Relaxed point defects in CdMg3O4 (I4/mmm)

Each is one defect in a periodic cell, named by the atoms that it adds and removes. Nearby atoms may have rearranged, and its site needn't be the most stable one. Unless it was free, the lattice is the bulk crystal's, which may come from another functional.

Cu in place of one Mg atom (Cd10CuMg29O40, charge -1), relaxed in r2SCAN:
80
Lattice="4.3848 0 8.7088 -8.7695 4.3848 0 -4.3848 -8.7695 0" pbc="T T T"
Cd -4.383 -8.746 0.049
Cd -8.767 -4.384 0.011
Cd -4.381 -0.005 0.006
Cd -4.383 -4.419 0.051
O -6.725 -6.589 1.988
O -10.806 -2.189 1.986
O -6.593 -2.18 2.013
O -2.189 -2.197 2.016
O -6.558 2.171 2.014
Cu -4.391 -6.574 2.201
Mg -10.985 -4.361 2.172
Mg -6.555 -4.421 2.173
Mg -2.218 -4.414 2.172
Mg -8.742 -2.195 2.158
Mg -4.375 -2.173 2.183
Mg -6.577 -0.005 2.172
Mg -2.162 0.016 2.174
Mg -8.769 2.169 2.184
Mg -4.407 2.195 2.161
O -8.768 -4.387 2.329
O -8.75 0.017 2.329
O -4.404 -0.021 2.33
O -4.39 -4.246 2.358
O 0.008 -0.146 2.357
Cd -6.554 -6.58 4.298
Cd -2.221 -6.581 4.291
Mg -8.769 -4.394 4.347
Cd -6.568 -2.201 4.338
Cd -2.19 -2.196 4.339
Cd -6.58 2.192 4.347
O -6.579 -4.39 4.352
Mg -4.384 -4.412 4.365
O -2.192 -4.393 4.35
Mg -0.001 -4.389 4.356
O -8.773 -2.194 4.354
O -4.379 -2.163 4.379
O 0 -2.225 4.38
O -6.577 -0.004 4.357
Mg -4.38 0.004 4.358
O -2.191 0 4.351
Mg 0.001 0.014 4.364
O -4.383 2.185 4.355
O -6.577 4.385 4.352
O -4.388 -6.583 4.529
O -8.77 -4.401 6.371
O -4.382 -4.363 6.393
O 0.003 -4.384 6.379
O -4.379 0.008 6.381
O 0.001 -0.035 6.394
Mg -6.579 -4.388 6.528
Mg -2.185 -4.398 6.529
Mg -8.782 -2.199 6.485
Mg -4.38 -2.199 6.527
Mg -0.003 -2.21 6.535
Mg -6.58 -0.004 6.531
Mg -2.186 0.004 6.525
Mg 2.198 0.006 6.527
Mg -4.377 2.197 6.528
Mg -4.385 -6.58 6.563
O -2.208 -6.583 6.663
O -6.552 -2.192 6.659
O -2.185 -2.197 6.67
O 2.196 -2.196 6.68
O -2.211 2.191 6.673
O 0.005 -6.582 8.522
Mg -2.159 -6.58 8.693
O -6.578 -4.386 8.703
O -2.188 -4.391 8.705
Mg -6.603 -2.196 8.69
O -4.347 -2.193 8.67
Mg -2.184 -2.198 8.693
O 0 -2.204 8.699
Mg 2.194 -2.196 8.704
O -6.577 -0.001 8.701
Cd -4.387 -0.004 8.708
O -2.191 -0.002 8.698
O 2.197 -0.003 8.703
O -4.384 2.195 8.699
Mg -2.204 2.193 8.696
O -0.036 2.19 8.675

Cu in place of one Mg atom (Cd10CuMg29O40, charge +1, atomic moments summing to 1.9 μB), relaxed in r2SCAN:
80
Lattice="4.3848 0 8.7088 -8.7695 4.3848 0 -4.3848 -8.7695 0" pbc="T T T"
Mg -6.583 -6.58 0.021
Cd -8.767 -4.387 0.007
Cd -4.382 -4.392 0.005
Mg -10.948 -2.198 0.019
Cd -8.768 -0.008 -0.001
Cd -4.384 -0.001 -0.001
Cd -0.001 -0.001 0.004
O -4.385 -6.581 0.156
O -6.708 -6.586 2.024
O -10.832 -2.191 2.024
O -6.582 -2.191 2.019
O -2.191 -2.197 2.019
O -6.57 2.183 2.02
Cu -4.378 -6.575 2.183
Mg -10.967 -4.367 2.173
Mg -6.574 -4.416 2.174
Mg -2.198 -4.409 2.172
Mg -8.742 -2.197 2.174
Mg -4.383 -2.18 2.168
Mg -6.578 -0.005 2.173
Mg -2.185 0.017 2.173
Mg -8.766 2.175 2.168
Mg -4.408 2.193 2.176
O -8.77 -4.388 2.326
O -4.387 -4.325 2.32
O 0.005 -0.07 2.32
O -8.751 0.013 2.324
O -4.405 -0.02 2.326
O -4.381 -6.577 4.215
Cd -6.578 -6.58 4.331
Cd -2.191 -6.581 4.334
Mg -8.769 -4.392 4.347
Mg -4.382 -4.383 4.333
Cd -6.569 -2.198 4.347
Cd -2.19 -2.197 4.335
O -2.191 -0.003 4.349
Mg 0.001 -0.008 4.331
Cd -6.581 2.191 4.347
O -6.574 -4.388 4.356
O -2.188 -4.393 4.352
O -8.76 -2.196 4.355
O -4.383 -2.195 4.369
O 0.002 -2.203 4.368
Mg -8.765 -0.004 4.35
O -6.578 -0.004 4.362
Mg -4.387 0 4.353
O 2.191 0 4.354
O -4.394 2.191 4.371
O -8.77 -4.371 6.384
O -4.378 -4.418 6.366
O 0.003 -4.406 6.387
O -4.384 -0.005 6.379
O 0.005 0.038 6.363
Mg -6.576 -4.39 6.527
Mg -2.185 -4.395 6.527
Mg -8.766 -2.198 6.476
Mg -4.374 -2.194 6.529
Mg -0.002 -2.197 6.529
Mg -6.576 -0.008 6.533
Mg -2.188 0.002 6.518
Mg 2.195 0.005 6.526
Mg -4.392 2.187 6.528
Mg -4.391 -6.577 6.574
O -2.17 -6.582 6.686
O -6.604 -2.204 6.694
O -2.181 -2.201 6.668
O 2.183 -2.193 6.678
O -2.19 2.192 6.664
O -6.577 -4.385 8.701
O -2.19 -4.395 8.702
O -4.363 -2.2 8.672
Mg -2.187 -2.197 8.698
O 0 -2.19 8.693
Mg 2.193 -2.194 8.706
O -6.575 -0.007 8.703
O -2.19 -0.001 8.692
O 2.191 0.003 8.703
O -4.382 2.185 8.691
Mg -2.199 2.191 8.699
O -0.019 2.19 8.687

Cu in place of one Mg atom (Cd10CuMg29O40, atomic moments summing to 1 μB), relaxed in r2SCAN:
80
Lattice="4.3848 0 8.7088 -8.7695 4.3848 0 -4.3848 -8.7695 0" pbc="T T T"
O -4.387 -6.585 0.015
O -10.968 -4.387 0.015
O -2.194 -4.383 0.004
Mg -10.963 -2.194 0.004
Cd -0.003 -0.001 0.001
O -8.77 2.198 0.007
O -6.575 -6.584 2.024
O -10.965 -2.197 2.027
O -6.573 -2.191 2.017
O -2.19 -2.187 2.024
O -6.578 2.191 2.024
Mg -4.385 -6.557 2.196
Mg -10.944 -4.389 2.195
Mg -6.577 -4.385 2.169
Mg -2.194 -4.387 2.179
Mg -8.765 -2.193 2.171
Mg -4.386 -2.187 2.172
Mg -6.578 -0.005 2.172
Mg -2.213 -0.004 2.197
Mg -8.767 2.174 2.195
Mg -4.382 2.193 2.18
O -8.753 -4.387 2.318
O -4.387 -4.365 2.321
O -8.767 -0.015 2.32
O -4.401 0 2.32
O -0.003 -0.002 2.394
O -10.868 -4.385 4.35
Mg -8.742 -4.39 4.348
O -8.765 -2.189 4.35
Cd -2.197 -6.582 4.352
O -4.386 -6.481 4.352
O -6.583 -4.381 4.35
Mg -4.381 -4.359 4.351
O -2.192 -4.385 4.351
O 0.002 -2.289 4.351
Cd -6.577 -2.193 4.352
O -4.389 -2.197 4.352
Cd -2.187 -2.188 4.351
Mg -8.772 -0.028 4.351
O -6.57 -0.005 4.352
Mg -4.41 0.003 4.353
O -2.284 -0.001 4.353
Cu 0.002 -0.001 4.355
Cd -6.581 2.196 4.351
O -4.384 2.191 4.351
Cd -2.188 2.188 4.352
O 0.004 0 6.314
O -8.753 -4.386 6.382
O -4.387 -4.37 6.382
O 0.003 -4.406 6.382
O -4.4 0.001 6.384
Mg -4.387 -6.56 6.508
Mg -6.576 -4.381 6.53
Mg -2.191 -4.382 6.523
Mg -8.768 -2.199 6.531
Mg -4.389 -2.193 6.531
Mg 0 -2.214 6.507
Mg -6.577 0 6.533
Mg -2.21 0.002 6.508
Mg 2.215 0.004 6.506
Mg -4.387 2.191 6.523
O -2.194 -6.582 6.679
O -6.581 -2.194 6.686
O -2.189 -2.188 6.676
O 2.19 -2.186 6.678
O -2.191 2.193 6.679
Mg -2.192 -6.58 8.706
Cd -4.387 -4.388 8.704
O -2.191 -4.387 8.698
Cd 0 -4.386 8.706
O -4.385 -2.193 8.706
Mg -2.191 -2.191 8.699
O 0.002 -2.186 8.688
Mg 2.192 -2.191 8.705
Cd -4.382 0.003 8.707
O -2.186 0.002 8.688
Cd 0.003 0 8.703
O 2.193 -0.001 8.706
Mg -2.193 2.192 8.705
O 0.001 2.186 8.696
